Relaxed structures from a DFT study of the CsCl-type NiAl(110) / one sheet of 2H-TaS2 / CsCl-type NiAl(110) junction

They can include metastable forms and reference structures, such as a clean host or a free molecule. Learned potentials proposed many of the starting structures, and made any amorphous part.

The stack (40 Al, 40 Ni, 10 S and 5 Ta atoms), relaxed in r2SCAN+rVV10 under constraints:
95
Lattice="5.7363 0 0 -2.8681 8.1963 0 0 0 37" pbc="T T F"
Al 1.434 0 6.5
Al 4.302 0 6.5
Ni 0 2.049 6.5
Ni 2.868 2.049 6.5
Al -1.434 4.098 6.5
Al 1.434 4.098 6.5
Ni 0 6.147 6.5
Ni 2.868 6.147 6.5
Ni 0 0 8.513
Ni 2.868 0 8.513
Al 1.434 2.049 8.513
Al 4.302 2.049 8.513
Ni 0 4.098 8.513
Ni 2.868 4.098 8.513
Al -1.434 6.147 8.513
Al 1.434 6.147 8.513
Al 1.427 0.003 10.522
Al 4.309 0.002 10.521
Ni 2.868 2.028 10.54
Ni -0.001 2.065 10.536
Al 1.443 4.091 10.523
Al 4.293 4.09 10.523
Ni -0.007 6.143 10.499
Ni 2.877 6.147 10.507
Ni 2.865 0.003 12.512
Ni -0.004 4.088 12.509
Al -1.454 6.142 12.524
Al 1.454 6.142 12.48
Al 1.431 2.042 12.561
Al 4.299 2.049 12.563
Ni 2.869 4.092 12.562
Ni 2.869 8.19 12.555
Ni 0.048 6.154 14.333
Ni -0.01 1.91 14.535
Ni 2.851 2.175 14.547
Al -1.377 4.12 14.547
Al 1.392 4.09 14.514
Ni 2.808 6.129 14.537
Al -1.386 8.163 14.533
Al 1.403 8.195 14.512
S -0.281 1.253 16.756
S 2.613 2.729 16.765
S -0.382 4.445 16.831
S 2.614 6.084 16.756
S -0.358 7.687 16.786
Ta 1.604 4.424 18.298
Ta 1.61 7.741 18.295
Ta 1.6 1.161 18.358
Ta 4.477 2.777 18.421
Ta -1.265 6.095 18.418
S 2.51 2.831 19.93
S 2.485 6.072 19.885
S -0.281 1.069 19.959
S -0.254 4.434 19.959
S -0.255 7.789 19.95
Ni 2.848 0.147 22.17
Ni -0.011 0.412 22.18
Al 4.269 2.323 22.204
Al 1.48 2.355 22.182
Ni -0.061 4.39 22.179
Al -1.479 6.428 22.202
Al 1.489 6.398 22.17
Ni 2.914 4.364 22.383
Al 1.429 0.281 24.156
Al 4.297 0.273 24.152
Ni -0.002 2.328 24.162
Ni 2.865 2.32 24.203
Al -1.416 4.377 24.235
Al 1.412 4.376 24.192
Ni -0.001 6.426 24.153
Ni 2.861 6.432 24.207
Ni -0.003 0.257 26.179
Ni 2.866 0.294 26.176
Al 1.425 2.319 26.194
Al 4.307 2.32 26.194
Ni 0.007 4.371 26.209
Ni 2.859 4.376 26.217
Al -1.427 6.428 26.193
Al 1.423 6.428 26.193
Al 1.432 0.274 28.203
Al 4.3 0.274 28.203
Ni -0.002 2.323 28.203
Ni 2.866 2.323 28.203
Al -1.436 4.372 28.203
Al 1.432 4.372 28.203
Ni -0.002 6.421 28.203
Ni 2.866 6.421 28.203
Ni -0.002 0.274 30.216
Ni 2.866 0.274 30.216
Al 1.432 2.323 30.216
Al 4.3 2.323 30.216
Ni -0.002 4.372 30.216
Ni 2.866 4.372 30.216
Al -1.436 6.421 30.216
Al 1.432 6.421 30.216

The stack (40 Al, 40 Ni, 10 S and 5 Ta atoms), relaxed in r2SCAN+rVV10 under constraints:
95
Lattice="5.7363 0 0 -2.8681 8.1963 0 0 0 37" pbc="T T F"
Al 1.434 0 6.5
Al 4.302 0 6.5
Ni 0 2.049 6.5
Ni 2.868 2.049 6.5
Al -1.434 4.098 6.5
Al 1.434 4.098 6.5
Ni 0 6.147 6.5
Ni 2.868 6.147 6.5
Ni 0 0 8.513
Ni 2.868 0 8.513
Al 1.434 2.049 8.513
Al 4.302 2.049 8.513
Ni 0 4.098 8.513
Ni 2.868 4.098 8.513
Al -1.434 6.147 8.513
Al 1.434 6.147 8.513
Ni 2.877 2.048 10.507
Ni -0.007 2.051 10.499
Al 1.443 4.103 10.523
Al 4.293 4.104 10.523
Ni -0.001 6.129 10.538
Ni 2.868 6.167 10.539
Al -1.427 8.191 10.522
Al 1.427 8.191 10.522
Al 1.454 2.048 12.48
Al 4.282 2.047 12.524
Ni -0.004 4.103 12.509
Ni 2.867 8.187 12.512
Ni 2.869 4.095 12.562
Al -1.438 6.14 12.564
Al 1.431 6.148 12.561
Ni -0.001 8.194 12.555
Ni 0.048 2.036 14.332
Al 4.351 0.025 14.534
Ni 2.809 2.057 14.537
Al -1.377 4.068 14.546
Al 1.392 4.098 14.514
Ni 2.851 6.012 14.546
Ni -0.01 6.277 14.536
Al -1.466 8.189 14.512
S 5.379 0.492 16.788
S 2.615 2.097 16.757
S -0.382 3.734 16.831
S 2.614 5.451 16.766
S -0.28 6.928 16.757
Ta 1.61 0.439 18.295
Ta 1.603 3.757 18.298
Ta 4.472 2.086 18.419
Ta -1.257 5.402 18.422
Ta 1.6 7.018 18.359
S 2.486 2.107 19.885
S 2.511 5.348 19.93
S 5.482 0.391 19.951
S -0.253 3.745 19.96
S -0.281 7.11 19.96
Al 4.262 1.749 22.203
Al 1.492 1.779 22.17
Ni -0.059 3.789 22.179
Al 1.483 5.822 22.183
Al -1.464 5.855 22.204
Ni -0.009 7.767 22.183
Ni 2.853 8.03 22.17
Ni 2.918 3.812 22.384
Ni 2.866 1.745 24.206
Ni 0.002 1.751 24.155
Al 1.416 3.799 24.192
Al 4.323 3.8 24.237
Ni 0.002 5.848 24.161
Ni 2.867 5.858 24.204
Al -1.436 7.903 24.154
Al 1.433 7.895 24.156
Al 1.427 1.744 26.194
Al 4.313 1.744 26.193
Ni 0.011 3.799 26.21
Ni 2.863 3.796 26.217
Al -1.425 5.852 26.195
Al 1.429 5.853 26.194
Ni 0.001 7.914 26.18
Ni 2.87 7.877 26.177
Ni 0.002 1.75 28.204
Ni 2.87 1.75 28.204
Al 1.436 3.799 28.204
Al 4.304 3.799 28.204
Ni 0.002 5.848 28.204
Ni 2.87 5.848 28.204
Al -1.432 7.897 28.204
Al 1.436 7.897 28.204
Al 1.436 1.75 30.216
Al 4.304 1.75 30.216
Ni 0.002 3.799 30.216
Ni 2.87 3.799 30.216
Al -1.432 5.848 30.216
Al 1.436 5.848 30.216
Ni 0.002 7.897 30.216
Ni 2.87 7.897 30.216

The stack (40 Al, 40 Ni, 10 S and 5 Ta atoms), relaxed in r2SCAN+rVV10 under constraints:
95
Lattice="5.7363 0 0 -2.8681 8.1963 0 0 0 37" pbc="T T F"
Al 1.434 0 6.5
Al 4.302 0 6.5
Ni 0 2.049 6.5
Ni 2.868 2.049 6.5
Al -1.434 4.098 6.5
Al 1.434 4.098 6.5
Ni 0 6.147 6.5
Ni 2.868 6.147 6.5
Ni 0 0 8.513
Ni 2.868 0 8.513
Al 1.434 2.049 8.513
Al 4.302 2.049 8.513
Ni 0 4.098 8.513
Ni 2.868 4.098 8.513
Al -1.434 6.147 8.513
Al 1.434 6.147 8.513
Al 1.427 0.005 10.521
Al 4.31 0.005 10.522
Ni 2.868 2.028 10.541
Ni 0.001 2.067 10.54
Al 1.443 4.091 10.523
Al 4.294 4.092 10.522
Ni 0.007 6.145 10.498
Ni 2.86 6.148 10.507
Ni 2.868 0.008 12.512
Ni 0.003 4.092 12.507
Al -1.453 6.147 12.481
Al 1.453 6.148 12.52
Al 4.305 2.045 12.566
Al 1.436 2.054 12.567
Ni 2.869 4.099 12.56
Ni -2.866 8.195 12.553
Ni -0.043 6.155 14.33
Al 1.473 0.002 14.515
Ni 0.007 1.902 14.547
Ni 2.88 2.189 14.549
Al -1.391 4.097 14.516
Al 1.379 4.124 14.537
Ni 2.921 6.144 14.537
Al 1.384 8.17 14.533
S 0.242 1.268 16.786
S 3.075 2.757 16.769
S 0.313 4.47 16.795
S 3.09 6.119 16.757
S 0.268 7.731 16.782
Ta 4.074 4.458 18.3
Ta 4.086 1.184 18.357
Ta 1.204 2.838 18.419
Ta 1.217 6.113 18.362
Ta -1.682 7.746 18.36
S 3.18 2.829 19.923
S 3.11 6.028 19.934
S 0.268 7.764 19.938
S 0.223 1.177 19.963
S 0.207 4.539 19.951
Ni 0.053 1.147 22.183
Al 1.477 3.193 22.203
Al 4.247 3.166 22.181
Ni 0.011 5.101 22.17
Ni 2.876 5.387 22.174
Al -1.397 7.288 22.203
Al 1.384 7.317 22.187
Ni 2.824 1.133 22.387
Al 1.415 1.142 24.237
Al 4.32 1.143 24.198
Ni 0.001 3.192 24.16
Ni 2.869 3.197 24.211
Al -1.433 5.236 24.152
Al 1.437 5.244 24.153
Ni 0.001 7.28 24.207
Ni 2.868 7.292 24.165
Ni -0.009 1.142 26.211
Ni 2.874 1.144 26.221
Al 1.425 3.197 26.197
Al 4.31 3.198 26.196
Ni 2.868 5.223 26.18
Ni 0 5.261 26.177
Al -1.442 7.285 26.198
Al 1.441 7.284 26.196
Al 1.434 1.142 28.206
Al 4.302 1.142 28.206
Ni 0 3.191 28.206
Ni 2.868 3.191 28.206
Al -1.435 5.24 28.206
Al 1.434 5.24 28.206
Ni 0 7.289 28.206
Ni 2.868 7.289 28.206
Ni 0 1.142 30.219
Ni 2.868 1.142 30.219
Al 1.434 3.191 30.219
Al 4.302 3.191 30.219
Ni 0 5.24 30.219
Ni 2.868 5.24 30.219
Al -1.435 7.289 30.219
Al 1.434 7.289 30.219

The stack (39 Al, 39 Ni, 10 S and 5 Ta atoms), relaxed in r2SCAN+rVV10 under constraints:
93
Lattice="5.7363 0 0 -2.8681 8.1963 0 0 0 37" pbc="T T F"
Al 1.434 0 6.5
Al 4.302 0 6.5
Ni 0 2.049 6.5
Ni 2.868 2.049 6.5
Al -1.434 4.098 6.5
Al 1.434 4.098 6.5
Ni 0 6.147 6.5
Ni 2.868 6.147 6.5
Ni 0 0 8.513
Ni 2.868 0 8.513
Al 1.434 2.049 8.513
Al 4.302 2.049 8.513
Ni 0 4.098 8.513
Ni 2.868 4.098 8.513
Al -1.434 6.147 8.513
Al 1.434 6.147 8.513
Ni -0.002 2.054 10.519
Ni 2.874 2.052 10.515
Al 1.437 4.106 10.513
Al 4.298 4.102 10.519
Ni 0 6.148 10.533
Ni 2.866 6.149 10.549
Al -1.441 8.192 10.534
Al 1.445 8.193 10.512
Ni 2.891 0.035 12.493
Al 1.437 2.03 12.504
Al 4.293 2.015 12.533
Ni 0.005 4.048 12.513
Ni 2.853 4.151 12.523
Al -1.385 6.155 12.562
Al 1.374 6.179 12.582
Ni 2.842 8.147 12.559
Ni 0.001 1.978 14.427
Ni 2.823 2.19 14.448
Ni 2.873 6.063 14.426
Al -1.399 4.107 14.462
Al 1.394 4.083 14.499
Al -1.372 8.166 14.478
S -0.268 1.33 16.561
S 2.585 2.823 16.597
S -0.359 4.591 16.593
S 2.59 6.205 16.563
S -0.371 7.836 16.625
Ta 1.612 4.538 18.116
Ta 1.597 7.86 18.102
Ta 1.593 1.292 18.232
Ta 4.482 2.919 18.174
Ta -1.271 6.196 18.221
S -0.362 1.244 19.744
S 2.486 6.211 19.693
S 2.587 3.01 19.769
S -0.26 4.498 19.758
S -0.258 7.842 19.765
Al 4.343 1.737 21.992
Al 1.399 1.769 22.008
Ni 2.853 3.682 21.992
Ni -0.023 3.943 21.978
Al -1.482 5.859 22.008
Al 1.485 5.888 21.977
Ni -0.066 7.896 21.984
Ni 2.91 7.925 22.187
Ni -0.007 1.772 24.009
Ni 2.862 1.761 23.968
Al 1.425 3.817 23.961
Al 4.293 3.809 23.965
Ni -0.006 5.861 23.962
Ni 2.859 5.855 24.012
Al -1.421 7.91 24.041
Al 1.409 7.909 23.998
Al 1.435 1.767 26.002
Al 4.29 1.767 26
Ni -0.006 3.793 25.984
Ni 2.861 3.829 25.988
Al -1.431 5.856 26
Al 1.419 5.855 26
Ni 0.003 7.912 26.015
Ni 2.856 7.907 26.024
Ni -0.006 1.762 28.011
Ni 2.862 1.762 28.011
Al 1.428 3.811 28.011
Al 4.296 3.811 28.011
Ni -0.006 5.86 28.011
Ni 2.862 5.86 28.011
Al -1.44 7.909 28.011
Al 1.428 7.909 28.011
Al 1.428 1.762 30.024
Al 4.296 1.762 30.024
Ni -0.006 3.811 30.024
Ni 2.862 3.811 30.024
Al -1.44 5.86 30.024
Al 1.428 5.86 30.024
Ni -0.006 7.909 30.024
Ni 2.862 7.909 30.024

The stack (39 Al, 39 Ni, 10 S and 5 Ta atoms), relaxed in r2SCAN+rVV10 under constraints:
93
Lattice="5.7363 0 0 -2.8681 8.1963 0 0 0 37" pbc="T T F"
Al 1.434 0 6.5
Al 4.302 0 6.5
Ni 0 2.049 6.5
Ni 2.868 2.049 6.5
Al -1.434 4.098 6.5
Al 1.434 4.098 6.5
Ni 0 6.147 6.5
Ni 2.868 6.147 6.5
Ni 0 0 8.513
Ni 2.868 0 8.513
Al 1.434 2.049 8.513
Al 4.302 2.049 8.513
Ni 0 4.098 8.513
Ni 2.868 4.098 8.513
Al -1.434 6.147 8.513
Al 1.434 6.147 8.513
Ni 2.859 2.047 10.507
Ni 0.007 2.051 10.499
Al 1.443 4.104 10.522
Al 4.293 4.103 10.522
Ni 0.001 6.129 10.538
Ni 2.868 6.167 10.542
Al -1.427 8.19 10.522
Al 1.427 8.191 10.521
Al 1.455 2.049 12.523
Al 4.283 2.048 12.481
Ni 0.003 4.102 12.506
Ni -2.865 8.187 12.509
Ni 2.867 0 12.553
Ni 2.868 4.099 12.559
Al -1.432 6.149 12.565
Al 1.437 6.141 12.567
Ni -0.045 2.035 14.332
Al 1.385 0.025 14.53
Ni 2.927 2.057 14.541
Al -1.39 4.098 14.511
Al 1.379 4.07 14.539
Ni 0.007 6.285 14.543
Al 1.468 8.19 14.508
Ni 2.882 6.007 14.557
S 0.323 0.498 16.787
S 3.112 2.1 16.761
S 0.336 3.747 16.818
S 3.092 5.461 16.785
S 0.251 6.944 16.777
Ta 4.109 0.456 18.323
Ta 4.108 3.757 18.311
Ta 1.238 2.103 18.394
Ta 1.204 5.395 18.423
Ta -1.63 7.043 18.373
S 3.177 2.112 19.886
S 3.166 5.38 19.895
S 0.273 0.476 19.959
S 0.237 3.713 19.987
S 0.251 7.091 19.979
Ni 0.612 1.042 22.014
Al 3.844 1.311 22.022
Al 0.899 5.424 22.014
Ni -0.449 3.419 22.072
Al 3.775 5.381 22.115
Ni -0.43 7.431 22.06
Ni 2.329 1.222 23.911
Al 0.956 3.258 23.93
Al -2.024 7.485 23.876
Al 3.748 3.335 23.95
Ni -0.499 5.39 23.982
Ni 2.291 5.382 23.956
Al 0.926 7.45 23.994
Ni 5.177 1.347 24.088
Al 0.912 1.287 25.989
Al 3.735 1.287 25.99
Ni -0.537 3.336 25.973
Ni 2.327 3.351 25.953
Al 0.894 5.382 25.992
Al 3.761 5.385 25.968
Ni -0.566 7.42 25.959
Ni 2.345 7.435 25.951
Ni 2.329 1.285 27.984
Ni 5.197 1.285 27.984
Al 0.894 3.334 27.984
Al 3.763 3.334 27.984
Ni -0.54 5.383 27.984
Ni 2.329 5.383 27.984
Al -1.974 7.433 27.984
Al 0.894 7.433 27.984
Al 0.894 1.285 29.996
Al 3.763 1.285 29.996
Ni -0.54 3.334 29.996
Ni 2.329 3.334 29.996
Al 0.894 5.383 29.996
Al 3.763 5.383 29.996
Ni -0.54 7.433 29.996
Ni 2.329 7.433 29.996

The stack (38 Al, 38 Ni, 10 S and 5 Ta atoms), relaxed in r2SCAN+rVV10 under constraints:
91
Lattice="5.7363 0 0 -2.8681 8.1963 0 0 0 37" pbc="T T F"
Al 1.451 0.163 6.5
Al 4.319 0.163 6.5
Ni 0.017 2.212 6.5
Ni 2.885 2.212 6.5
Al -1.417 4.261 6.5
Al 1.451 4.261 6.5
Ni 0.017 6.31 6.5
Ni 2.885 6.31 6.5
Ni 0.017 0.163 8.513
Ni 2.885 0.163 8.513
Al 1.451 2.212 8.513
Al 4.319 2.212 8.513
Ni 0.017 4.261 8.513
Ni 2.885 4.261 8.513
Al -1.417 6.31 8.513
Al 1.451 6.31 8.513
Al 1.462 0.165 10.51
Al 4.311 0.166 10.533
Ni 0.017 2.211 10.534
Ni 2.883 2.21 10.55
Al -1.42 4.256 10.519
Al 1.453 4.252 10.515
Ni 0.016 6.304 10.519
Ni 2.89 6.305 10.513
Ni 0.038 0.125 12.488
Ni 2.876 4.206 12.522
Ni 0.022 4.306 12.518
Al -1.428 6.34 12.53
Al 1.456 6.325 12.505
Ni 2.856 0.209 12.558
Al 1.392 2.178 12.584
Al 4.367 2.201 12.562
Ni 2.89 2.296 14.429
Ni 2.845 6.167 14.449
Ni 0.014 6.375 14.425
Al 4.378 0.19 14.468
Al -1.38 4.246 14.47
Al 1.418 4.276 14.498
S 5.392 0.547 16.591
S 2.601 2.165 16.565
S -0.357 3.781 16.624
S 2.62 5.524 16.601
S -0.274 7.028 16.556
Ta 1.603 0.517 18.095
Ta 1.616 3.815 18.124
Ta 4.473 2.139 18.225
Ta -1.224 5.465 18.216
Ta 1.61 7.094 18.171
S 2.512 2.168 19.709
S 2.533 5.416 19.744
S -0.281 7.185 19.74
S 5.479 0.485 19.769
S -0.266 3.794 19.765
Al -1.473 5.913 21.829
Al 1.5 1.837 21.853
Ni 0.011 3.937 21.903
Al 1.469 5.895 21.867
Ni -0.046 7.811 21.887
Ni 2.87 8.026 21.905
Al 4.245 3.823 23.746
Ni 2.89 1.77 23.838
Ni -0.024 1.856 23.772
Al 1.485 3.847 23.769
Ni -0.012 5.851 23.808
Ni 2.874 5.954 23.815
Al -1.43 7.972 23.828
Al 1.426 7.988 23.8
Al 1.428 1.813 25.797
Al 4.314 1.812 25.818
Ni -0.001 3.856 25.78
Ni 2.87 3.857 25.796
Al -1.431 5.899 25.816
Al 1.432 5.902 25.811
Ni 0.006 7.952 25.817
Ni 2.868 7.95 25.812
Ni 0.001 1.81 27.818
Ni 2.869 1.81 27.818
Al 1.435 3.859 27.818
Al 4.303 3.859 27.818
Ni 0.001 5.909 27.818
Ni 2.869 5.909 27.818
Al -1.433 7.958 27.818
Al 1.435 7.958 27.818
Al 1.435 1.81 29.83
Al 4.303 1.81 29.83
Ni 0.001 3.859 29.83
Ni 2.869 3.859 29.83
Al -1.433 5.909 29.83
Al 1.435 5.909 29.83
Ni 0.001 7.958 29.83
Ni 2.869 7.958 29.83

One of the parted halves (20 Al, 20 Ni, 10 S and 5 Ta atoms), relaxed in r2SCAN+rVV10 with the first 16 atoms held:
55
Lattice="5.7363 0 0 -2.8681 8.1963 0 0 0 37" pbc="T T F"
Al 1.434 0 6.5
Al 4.302 0 6.5
Ni 0 2.049 6.5
Ni 2.868 2.049 6.5
Al -1.434 4.098 6.5
Al 1.434 4.098 6.5
Ni 0 6.147 6.5
Ni 2.868 6.147 6.5
Ni 0 0 8.513
Ni 2.868 0 8.513
Al 1.434 2.049 8.513
Al 4.302 2.049 8.513
Ni 0 4.098 8.513
Ni 2.868 4.098 8.513
Al -1.434 6.147 8.513
Al 1.434 6.147 8.513
Ni 2.877 2.046 10.51
Ni -0.008 2.051 10.496
Al 1.44 4.101 10.523
Al 4.296 4.101 10.531
Ni -0.001 6.132 10.529
Ni 2.869 6.162 10.533
Al -1.429 8.192 10.523
Al 1.43 8.192 10.53
Al 1.443 2.048 12.478
Al 4.293 2.048 12.517
Ni 0.008 4.112 12.539
Al -1.435 6.139 12.545
Al 1.432 6.15 12.54
Ni -2.859 8.174 12.541
Ni 2.857 0.008 12.566
Ni 2.856 4.089 12.571
Ni 0.047 2.032 14.34
Al 4.341 0.019 14.531
Ni 2.812 2.058 14.5
Al -1.39 4.075 14.533
Ni 2.855 6.027 14.503
Ni -0.002 6.268 14.495
Al 1.397 4.1 14.569
Al -1.461 8.187 14.564
S 5.433 0.502 16.687
S 2.645 2.102 16.688
S -0.318 3.731 16.708
S 2.636 5.461 16.686
S -0.237 6.939 16.676
Ta 1.659 0.448 18.245
Ta 1.656 3.762 18.247
Ta 4.51 2.105 18.319
Ta -1.227 5.384 18.318
Ta 1.646 7.037 18.305
S 5.503 0.468 19.828
S 2.581 2.105 19.804
S -0.236 3.745 19.832
S 2.591 5.378 19.83
S -0.267 7.037 19.83

One of the parted halves (20 Al and 20 Ni atoms), relaxed in r2SCAN+rVV10 with the first 16 atoms held:
40
Lattice="5.7363 0 0 -2.8681 8.1963 0 0 0 37" pbc="T T F"
Ni 0.002 1.75 28.204
Ni 2.87 1.75 28.204
Al 1.436 3.799 28.204
Al 4.304 3.799 28.204
Ni 0.002 5.848 28.204
Ni 2.87 5.848 28.204
Al -1.432 7.897 28.204
Al 1.436 7.897 28.204
Al 1.436 1.75 30.216
Al 4.304 1.75 30.216
Ni 0.002 3.799 30.216
Ni 2.87 3.799 30.216
Al -1.432 5.848 30.216
Al 1.436 5.848 30.216
Ni 0.002 7.897 30.216
Ni 2.87 7.897 30.216
Al 1.436 1.748 22.098
Al 4.305 1.748 22.098
Al -1.432 5.846 22.098
Al 1.436 5.846 22.098
Ni 0.002 3.797 22.268
Ni 2.87 3.797 22.268
Ni 0.002 7.895 22.268
Ni 2.871 7.895 22.268
Ni 0.002 1.748 24.202
Ni 2.871 1.748 24.201
Al 1.436 3.797 24.173
Al 4.304 3.797 24.173
Ni 0.002 5.847 24.201
Ni 2.87 5.846 24.201
Al -1.432 7.896 24.173
Al 1.436 7.895 24.172
Al 1.436 1.749 26.198
Al 4.304 1.749 26.198
Ni 0.002 3.798 26.189
Ni 2.871 3.799 26.189
Al -1.432 5.848 26.197
Al 1.436 5.847 26.197
Ni 0.002 7.896 26.188
Ni 2.87 7.897 26.189
